Relaxed structures from a DFT study of SiH2I2 adsorbed on Co/Si-terminated CoSi(100)

They can include metastable forms and reference structures, such as a clean host or a free molecule. Learned potentials proposed many of the starting structures, and made any amorphous part.

A slab (Co48H2I2Si49), relaxed in rev-vdW-DF2 with the first 48 atoms held:
101
Lattice="12.4992 0 0 -3.1248 9.3744 0 0 0 25" pbc="T T F"
Co 0 2.219 6
Co 6.25 2.219 6
Co 3.125 5.344 6
Co 9.374 5.344 6
Co 0 8.469 6
Co 6.25 8.469 6
Si 0.983 0 6.055
Si 7.232 0 6.055
Si 4.107 3.125 6.055
Si 10.357 3.125 6.055
Si 0.983 6.25 6.055
Si 7.232 6.25 6.055
Si 4.687 0.58 6.874
Si 10.937 0.58 6.874
Co 2.468 1.562 6.929
Co 8.718 1.562 6.929
Si 1.562 3.704 6.874
Si 7.812 3.704 6.874
Co -0.657 4.687 6.929
Co 5.593 4.687 6.929
Si -1.562 6.829 6.874
Si 4.687 6.829 6.874
Co 2.468 7.812 6.929
Co 8.718 7.812 6.929
Co 4.687 2.468 8.21
Co 10.937 2.468 8.21
Co 1.562 5.593 8.21
Co 7.812 5.593 8.21
Co -1.562 8.718 8.21
Co 4.687 8.718 8.21
Si 0.58 1.562 8.264
Si 6.829 1.562 8.264
Si 3.704 4.687 8.264
Si 9.954 4.687 8.264
Si 0.58 7.812 8.264
Si 6.829 7.812 8.264
Co 5.344 0 9.139
Co 11.594 0 9.139
Si 3.125 0.983 9.084
Si 9.374 0.983 9.084
Co 2.219 3.125 9.139
Co 8.469 3.125 9.139
Si 0 4.107 9.084
Si 6.25 4.107 9.084
Co -0.906 6.25 9.139
Co 5.344 6.25 9.139
Si 3.125 7.232 9.084
Si 9.374 7.232 9.084
Co 0.024 2.219 10.429
Co 6.263 2.217 10.427
Co 3.137 5.33 10.425
Co 9.388 5.337 10.416
Co 0.022 8.464 10.416
Co 6.254 8.479 10.43
Si 0.991 0.01 10.472
Si 7.231 0.012 10.51
Si 4.109 3.117 10.5
Si 10.37 3.115 10.485
Si 0.991 6.245 10.493
Si 7.228 6.251 10.469
Si 4.699 0.57 11.303
Si 10.955 0.565 11.331
Co 2.489 1.529 11.314
Si 1.574 3.684 11.311
Si 7.817 3.688 11.321
Co 5.607 4.662 11.31
Si -1.535 6.823 11.274
Si 4.681 6.82 11.302
Co 2.481 7.782 11.31
Co 8.714 7.813 11.288
Co 8.725 1.567 11.36
Co -0.649 4.695 11.351
Co 4.74 2.481 12.625
Co 10.997 2.464 12.601
Co 1.595 5.594 12.616
Co 7.845 5.622 12.574
Co -1.531 8.694 12.564
Co 4.725 8.742 12.631
Si 9.97 4.621 12.732
Si 3.72 4.661 12.849
Si 6.825 7.793 12.798
Si 0.601 1.49 12.857
Si 6.875 1.556 12.924
Si 0.592 7.779 12.86
Si 9.422 7.144 13.35
Co 2.2 3.051 13.418
Co 5.328 6.191 13.412
Co 2.197 9.316 13.402
Si 3.212 0.918 13.465
Si 9.472 0.947 13.497
Co 8.503 3.085 13.544
Si 0.092 4.022 13.49
Si 6.338 4.078 13.455
Si 3.207 7.188 13.469
Co 8.469 9.232 13.534
Co -0.933 6.165 13.607
H -0.302 6.782 14.856
Si -1.834 5.921 15.547
I 9.059 3.848 15.971
I 8.924 8.239 16.002
H -1.342 6.03 16.957

A slab (Co48H2I2Si49), relaxed in rev-vdW-DF2 with the first 48 atoms held:
101
Lattice="12.4992 0 0 -3.1248 9.3744 0 0 0 25" pbc="T T F"
Co 0 2.219 6
Co 6.25 2.219 6
Co 3.125 5.344 6
Co 9.374 5.344 6
Co 0 8.469 6
Co 6.25 8.469 6
Si 0.983 0 6.055
Si 7.232 0 6.055
Si 4.107 3.125 6.055
Si 10.357 3.125 6.055
Si 0.983 6.25 6.055
Si 7.232 6.25 6.055
Si 4.687 0.58 6.874
Si 10.937 0.58 6.874
Co 2.468 1.562 6.929
Co 8.718 1.562 6.929
Si 1.562 3.704 6.874
Si 7.812 3.704 6.874
Co -0.657 4.687 6.929
Co 5.593 4.687 6.929
Si -1.562 6.829 6.874
Si 4.687 6.829 6.874
Co 2.468 7.812 6.929
Co 8.718 7.812 6.929
Co 4.687 2.468 8.21
Co 10.937 2.468 8.21
Co 1.562 5.593 8.21
Co 7.812 5.593 8.21
Co -1.562 8.718 8.21
Co 4.687 8.718 8.21
Si 0.58 1.562 8.264
Si 6.829 1.562 8.264
Si 3.704 4.687 8.264
Si 9.954 4.687 8.264
Si 0.58 7.812 8.264
Si 6.829 7.812 8.264
Co 5.344 0 9.139
Co 11.594 0 9.139
Si 3.125 0.983 9.084
Si 9.374 0.983 9.084
Co 2.219 3.125 9.139
Co 8.469 3.125 9.139
Si 0 4.107 9.084
Si 6.25 4.107 9.084
Co -0.906 6.25 9.139
Co 5.344 6.25 9.139
Si 3.125 7.232 9.084
Si 9.374 7.232 9.084
Co 0.004 2.229 10.43
Co 6.271 2.214 10.416
Co 3.148 5.344 10.429
Co 9.388 5.342 10.427
Co 0.014 8.462 10.416
Co 6.262 8.454 10.425
Si 0.979 0.001 10.469
Si 4.115 3.135 10.472
Si 10.355 3.137 10.51
Si 0.996 6.24 10.485
Si 7.234 6.242 10.5
Si 4.116 9.37 10.493
Si 4.715 0.573 11.274
Si 10.931 0.571 11.302
Co 8.73 1.532 11.31
Co 2.465 1.563 11.288
Si 1.58 3.69 11.331
Si 7.823 3.695 11.303
Co 5.614 4.654 11.314
Si -1.557 6.813 11.321
Si 4.699 6.809 11.311
Co 8.732 7.787 11.31
Co -0.65 4.692 11.359
Co 2.476 7.82 11.351
Co 4.718 2.444 12.564
Co 10.974 2.492 12.63
Co 1.623 5.589 12.601
Co 7.864 5.606 12.625
Co -1.53 8.747 12.574
Co 4.72 8.719 12.616
Si 0.595 7.745 12.732
Si 0.576 1.544 12.798
Si 6.845 7.785 12.849
Si 6.841 1.528 12.861
Si 3.726 4.615 12.857
Si 9.999 4.681 12.923
Si 3.171 0.895 13.351
Co 8.447 3.066 13.401
Co 5.326 6.176 13.418
Co 8.452 9.316 13.412
Si 9.457 0.938 13.47
Co 2.219 2.984 13.533
Si 6.337 4.042 13.465
Si 0.098 4.072 13.496
Co -0.872 6.209 13.544
Si 3.217 7.146 13.491
Si 9.462 7.203 13.455
Co 2.191 9.29 13.608
H 5.942 0.536 14.857
Si 1.288 9.047 15.547
I 2.675 1.991 16.001
I -0.315 6.971 15.971
H 1.776 9.16 16.957

A slab (Co48H2I2Si49), relaxed in rev-vdW-DF2 with the first 48 atoms held:
101
Lattice="12.4992 0 0 -3.1248 9.3744 0 0 0 25" pbc="T T F"
Co 0 2.219 6
Co 6.25 2.219 6
Co 3.125 5.344 6
Co 9.374 5.344 6
Co 0 8.469 6
Co 6.25 8.469 6
Si 0.983 0 6.055
Si 7.232 0 6.055
Si 4.107 3.125 6.055
Si 10.357 3.125 6.055
Si 0.983 6.25 6.055
Si 7.232 6.25 6.055
Si 4.687 0.58 6.874
Si 10.937 0.58 6.874
Co 2.468 1.562 6.929
Co 8.718 1.562 6.929
Si 1.562 3.704 6.874
Si 7.812 3.704 6.874
Co -0.657 4.687 6.929
Co 5.593 4.687 6.929
Si -1.562 6.829 6.874
Si 4.687 6.829 6.874
Co 2.468 7.812 6.929
Co 8.718 7.812 6.929
Co 4.687 2.468 8.21
Co 10.937 2.468 8.21
Co 1.562 5.593 8.21
Co 7.812 5.593 8.21
Co -1.562 8.718 8.21
Co 4.687 8.718 8.21
Si 0.58 1.562 8.264
Si 6.829 1.562 8.264
Si 3.704 4.687 8.264
Si 9.954 4.687 8.264
Si 0.58 7.812 8.264
Si 6.829 7.812 8.264
Co 5.344 0 9.139
Co 11.594 0 9.139
Si 3.125 0.983 9.084
Si 9.374 0.983 9.084
Co 2.219 3.125 9.139
Co 8.469 3.125 9.139
Si 0 4.107 9.084
Si 6.25 4.107 9.084
Co -0.906 6.25 9.139
Co 5.344 6.25 9.139
Si 3.125 7.232 9.084
Si 9.374 7.232 9.084
Co 0.032 2.22 10.42
Co 6.265 2.217 10.426
Co 3.142 5.331 10.421
Co 9.376 5.339 10.414
Co 0.015 8.474 10.431
Co 6.259 8.473 10.431
Si 0.993 0.002 10.49
Si 7.233 0.007 10.507
Si 4.117 3.118 10.494
Si 10.365 3.121 10.474
Si 7.224 6.249 10.482
Si 0.988 6.256 10.479
Si 4.704 0.57 11.31
Si 10.949 0.56 11.296
Co 2.491 1.553 11.35
Co 8.729 1.563 11.347
Si 1.603 3.688 11.3
Si 7.817 3.689 11.326
Co -0.669 4.702 11.325
Co 5.607 4.655 11.318
Si -1.556 6.827 11.3
Si 4.683 6.812 11.309
Co 2.479 7.783 11.302
Co 8.731 7.787 11.299
Co 4.746 2.483 12.625
Co 11.008 2.47 12.574
Co 1.584 5.589 12.576
Co 7.838 5.625 12.597
Co -1.536 8.693 12.613
Co 4.72 8.728 12.62
Si 9.941 4.674 12.737
Si 0.614 1.49 12.812
Si 6.839 7.79 12.844
Si 6.88 1.549 12.916
Si 3.706 4.642 12.852
Si 0.605 7.767 12.87
Si 0.087 3.985 13.377
Co 5.315 6.182 13.421
Co 2.205 9.312 13.405
Co 8.456 9.308 13.419
Si 3.232 0.914 13.495
Si 9.476 0.929 13.47
Co 2.195 3.015 13.527
Co 8.52 3.067 13.525
Si 6.348 4.072 13.472
Si 3.196 7.175 13.467
Si 9.42 7.178 13.461
Co -0.884 6.12 13.601
H -0.412 6.763 14.898
Si -1.06 5.083 15.491
I 1.453 3.412 15.983
I 9.315 3.568 15.956
H -0.86 5.506 16.911

A slab (Co48H2I2Si49), relaxed in rev-vdW-DF2 with the first 48 atoms held:
101
Lattice="12.4992 0 0 -3.1248 9.3744 0 0 0 25" pbc="T T F"
Co 0 2.219 6
Co 6.25 2.219 6
Co 3.125 5.344 6
Co 9.374 5.344 6
Co 0 8.469 6
Co 6.25 8.469 6
Si 0.983 0 6.055
Si 7.232 0 6.055
Si 4.107 3.125 6.055
Si 10.357 3.125 6.055
Si 0.983 6.25 6.055
Si 7.232 6.25 6.055
Si 4.687 0.58 6.874
Si 10.937 0.58 6.874
Co 2.468 1.562 6.929
Co 8.718 1.562 6.929
Si 1.562 3.704 6.874
Si 7.812 3.704 6.874
Co -0.657 4.687 6.929
Co 5.593 4.687 6.929
Si -1.562 6.829 6.874
Si 4.687 6.829 6.874
Co 2.468 7.812 6.929
Co 8.718 7.812 6.929
Co 4.687 2.468 8.21
Co 10.937 2.468 8.21
Co 1.562 5.593 8.21
Co 7.812 5.593 8.21
Co -1.562 8.718 8.21
Co 4.687 8.718 8.21
Si 0.58 1.562 8.264
Si 6.829 1.562 8.264
Si 3.704 4.687 8.264
Si 9.954 4.687 8.264
Si 0.58 7.812 8.264
Si 6.829 7.812 8.264
Co 5.344 0 9.139
Co 11.594 0 9.139
Si 3.125 0.983 9.084
Si 9.374 0.983 9.084
Co 2.219 3.125 9.139
Co 8.469 3.125 9.139
Si 0 4.107 9.084
Si 6.25 4.107 9.084
Co -0.906 6.25 9.139
Co 5.344 6.25 9.139
Si 3.125 7.232 9.084
Si 9.374 7.232 9.084
Co 0.012 2.225 10.433
Co 6.263 2.209 10.424
Co 3.145 5.337 10.423
Co 9.384 5.338 10.421
Co 0.007 8.478 10.423
Co 6.263 8.46 10.427
Si 0.984 0.01 10.494
Si 7.232 0.004 10.49
Si 4.117 3.117 10.49
Si 10.353 3.123 10.496
Si 7.238 6.238 10.5
Si 0.989 6.258 10.465
Si 4.706 0.568 11.329
Si 10.939 0.562 11.304
Co 8.729 1.53 11.317
Co 2.467 1.573 11.348
Si 1.58 3.7 11.302
Si 7.819 3.683 11.308
Co 5.631 4.646 11.309
Co -0.675 4.707 11.332
Si -1.559 6.825 11.307
Si 4.711 6.809 11.286
Co 2.477 7.801 11.31
Co 8.735 7.785 11.308
Co 4.726 2.471 12.616
Co 10.972 2.468 12.615
Co 1.584 5.603 12.564
Co 7.889 5.612 12.64
Co -1.535 8.71 12.621
Co 4.723 8.723 12.599
Si 3.729 4.639 12.812
Si 0.572 7.792 12.75
Si 6.842 7.793 12.845
Si 0.609 1.516 12.851
Si 6.836 1.498 12.916
Si 9.995 4.655 12.87
Co 8.453 3.062 13.405
Si 0.05 3.999 13.392
Co 5.339 6.174 13.391
Si 3.243 7.129 13.41
Co 8.45 9.313 13.426
Si 9.45 0.928 13.473
Si 3.188 0.959 13.477
Co 2.183 3.086 13.531
Si 6.349 4.048 13.473
Si 9.438 7.202 13.461
Co 2.168 9.228 13.501
Co -0.803 6.121 13.625
H -1.587 6.232 14.907
Si 0.358 6.133 15.475
I 2.022 4.008 15.96
I 1.849 8.359 15.977
H -0.16 6.085 16.884
